Relaxed structures from a DFT study of C at the Σ5 (210)[001] symmetric tilt grain boundary in fcc Ir

They can include metastable forms and reference structures, such as a clean host or a free molecule. Learned potentials proposed many of the starting structures, and made any amorphous part.

A bicrystal and its third vector (CIr150), relaxed in r2SCAN:
151
Lattice="9.6125 4.2988 0.0012 0 8.5976 0.0023 0 0.0072 26.6536" pbc="T T T"
Ir -0.001 0.473 1.173
Ir 1.923 4.772 1.172
Ir 5.767 4.77 1.173
Ir 3.845 9.071 1.177
Ir 7.69 9.069 1.173
Ir 0 3.012 1.841
Ir 3.845 3.012 1.842
Ir 1.923 7.31 1.838
Ir 5.767 7.31 1.841
Ir 7.69 11.609 1.841
Ir 0 5.591 2.746
Ir 3.845 5.591 2.747
Ir 5.768 9.887 2.75
Ir 1.922 1.29 2.751
Ir 7.689 5.589 2.75
Ir 1.923 3.852 3.641
Ir 5.768 3.851 3.641
Ir -0.001 8.15 3.642
Ir 3.846 8.15 3.643
Ir 7.69 8.15 3.643
Ir 1.922 6.452 4.447
Ir 0 2.151 4.452
Ir 3.845 2.152 4.453
Ir 5.767 6.45 4.452
Ir 7.69 10.749 4.452
Ir 3.846 4.728 5.323
Ir 7.688 4.727 5.328
Ir 1.922 9.024 5.33
Ir 5.768 9.026 5.328
Ir 9.61 9.027 5.323
Ir 1.922 3.012 6.218
Ir 5.767 3.011 6.227
Ir 0 7.309 6.23
Ir 3.845 7.309 6.231
Ir 7.691 7.31 6.229
Ir 1.922 5.609 6.996
Ir 5.769 5.607 7.011
Ir 9.611 5.603 7.01
Ir 3.846 9.902 7.012
Ir 7.689 9.906 7.011
Ir 0.005 3.893 7.9
Ir 3.841 3.893 7.901
Ir 7.694 3.888 7.913
Ir 1.922 8.185 7.913
Ir 5.764 8.187 7.915
Ir 1.922 2.168 8.774
Ir 0 6.463 8.785
Ir 3.844 6.464 8.786
Ir 7.69 6.459 8.782
Ir 5.767 10.757 8.782
Ir 0.01 0.465 9.613
Ir 1.922 4.759 9.581
Ir 5.769 4.762 9.602
Ir 3.835 9.063 9.616
Ir 7.687 9.06 9.603
Ir 3.858 3.043 10.453
Ir 1.922 7.317 10.505
Ir 5.772 7.316 10.486
Ir 9.599 7.341 10.453
Ir 7.684 11.615 10.485
Ir 1.922 1.264 11.385
Ir 3.856 5.594 11.397
Ir 7.685 5.588 11.399
Ir 5.771 9.886 11.399
Ir 9.601 9.893 11.396
Ir 5.77 3.834 12.078
Ir 1.922 3.909 12.066
Ir 3.87 8.111 12.092
Ir 7.686 8.133 12.081
Ir 9.586 12.409 12.092
C 1.923 2.109 13.297
Ir 3.966 2.115 13.297
Ir 1.922 6.374 13.298
Ir 5.773 6.376 13.298
Ir 9.492 6.413 13.296
Ir 7.685 10.676 13.299
Ir 5.772 3.828 14.511
Ir 1.924 3.904 14.526
Ir 3.871 8.105 14.502
Ir 7.687 8.127 14.513
Ir 9.589 12.403 14.502
Ir 1.922 1.26 15.209
Ir 3.857 5.59 15.197
Ir 7.687 5.584 15.194
Ir 5.772 9.882 15.194
Ir 9.602 9.889 15.198
Ir 3.859 3.039 16.14
Ir 1.923 7.313 16.087
Ir 5.773 7.312 16.107
Ir 9.599 7.337 16.141
Ir 7.685 11.611 16.107
Ir 0.01 0.46 16.978
Ir 1.923 4.754 17.009
Ir 5.771 4.757 16.99
Ir 3.836 9.058 16.981
Ir 7.688 9.056 16.99
Ir 1.923 2.164 17.819
Ir 0.001 6.459 17.806
Ir 3.845 6.459 17.807
Ir 7.69 6.454 17.811
Ir 5.768 10.753 17.811
Ir 0.005 3.889 18.691
Ir 3.841 3.889 18.692
Ir 7.695 3.884 18.676
Ir 1.923 8.181 18.678
Ir 5.764 8.183 18.678
Ir 1.922 5.604 19.595
Ir 5.769 5.602 19.582
Ir 9.611 5.598 19.583
Ir 3.846 9.897 19.585
Ir 7.689 9.901 19.582
Ir 1.923 3.006 20.374
Ir 5.767 3.006 20.361
Ir 0.001 7.304 20.36
Ir 3.846 7.304 20.361
Ir 7.692 7.305 20.363
Ir 3.846 4.723 21.27
Ir 7.688 4.723 21.266
Ir 1.922 9.02 21.268
Ir 5.768 9.021 21.266
Ir 9.61 9.023 21.27
Ir 0.001 2.146 22.14
Ir 3.845 2.146 22.141
Ir 1.923 6.447 22.144
Ir 5.768 6.445 22.141
Ir 7.69 10.744 22.142
Ir 5.768 3.846 22.946
Ir -0.001 8.145 22.947
Ir 3.846 8.145 22.949
Ir 7.69 8.144 22.949
Ir 1.923 3.846 22.95
Ir 1.922 1.287 23.842
Ir 0 5.588 23.845
Ir 3.845 5.588 23.846
Ir 7.689 5.585 23.842
Ir 5.768 9.884 23.842
Ir 0 3.01 24.751
Ir 3.845 3.01 24.752
Ir 1.923 7.309 24.754
Ir 5.767 7.308 24.753
Ir 7.69 11.607 24.753
Ir -0.001 0.466 25.418
Ir 1.923 4.764 25.42
Ir 5.767 4.763 25.421
Ir 3.845 9.063 25.422
Ir 7.69 9.062 25.421
Ir 1.922 2.213 26.628
Ir 0 6.52 26.627
Ir 3.844 6.52 26.628
Ir 7.692 6.515 26.628
Ir 5.765 10.814 26.628

A bicrystal and its third vector (CIr60), relaxed in r2SCAN:
61
Lattice="5.7675 4.2988 0.0018 -1.9225 4.2988 0.0017 0.0004 0.0104 26.7452" pbc="T T T"
Ir 0.003 0.484 1.172
Ir 1.924 4.784 1.176
Ir 0.002 3.021 1.845
Ir 3.846 3.023 1.845
Ir 3.847 5.6 2.749
Ir 0.002 5.6 2.752
Ir 1.924 3.862 3.643
Ir 3.846 8.162 3.643
Ir 0 2.162 4.453
Ir 1.924 6.461 4.456
Ir 0.001 4.738 5.329
Ir 3.846 4.738 5.327
Ir 1.922 3.023 6.224
Ir 3.847 7.321 6.228
Ir 0.001 1.317 7.012
Ir 1.923 5.62 7.011
Ir 0.001 3.902 7.907
Ir 3.844 3.903 7.912
Ir 1.922 2.175 8.78
Ir 3.849 6.468 8.779
Ir 0.006 0.475 9.626
Ir 1.917 4.765 9.613
Ir -0.014 3.04 10.475
Ir 3.856 3.041 10.452
Ir -0.007 5.561 11.399
Ir 3.852 5.582 11.393
Ir 1.947 3.876 12.102
Ir 3.823 8.108 12.116
Ir -0.124 2.082 13.341
C 1.91 2.113 13.345
Ir 2.03 6.369 13.345
Ir 1.948 3.872 14.583
Ir 3.824 8.104 14.57
Ir -0.006 5.556 15.29
Ir 3.853 5.579 15.293
Ir -0.013 3.037 16.207
Ir 3.857 3.037 16.234
Ir 0.007 0.47 17.056
Ir 1.918 4.76 17.075
Ir 1.923 2.17 17.905
Ir 3.85 6.463 17.907
Ir 0.003 3.898 18.775
Ir 3.845 3.899 18.774
Ir 0.003 1.312 19.669
Ir 1.925 5.615 19.678
Ir 1.923 3.017 20.46
Ir 3.848 7.315 20.456
Ir 0.002 4.733 21.36
Ir 3.847 4.734 21.359
Ir 0.002 2.157 22.229
Ir 1.925 6.456 22.234
Ir 1.925 3.856 23.041
Ir 3.848 8.157 23.04
Ir 0.003 5.597 23.936
Ir 3.848 5.597 23.936
Ir 0.003 3.021 24.839
Ir 3.847 3.022 24.841
Ir 0.004 0.475 25.511
Ir 1.926 4.776 25.514
Ir 1.924 2.23 26.721
Ir 3.848 6.53 26.722
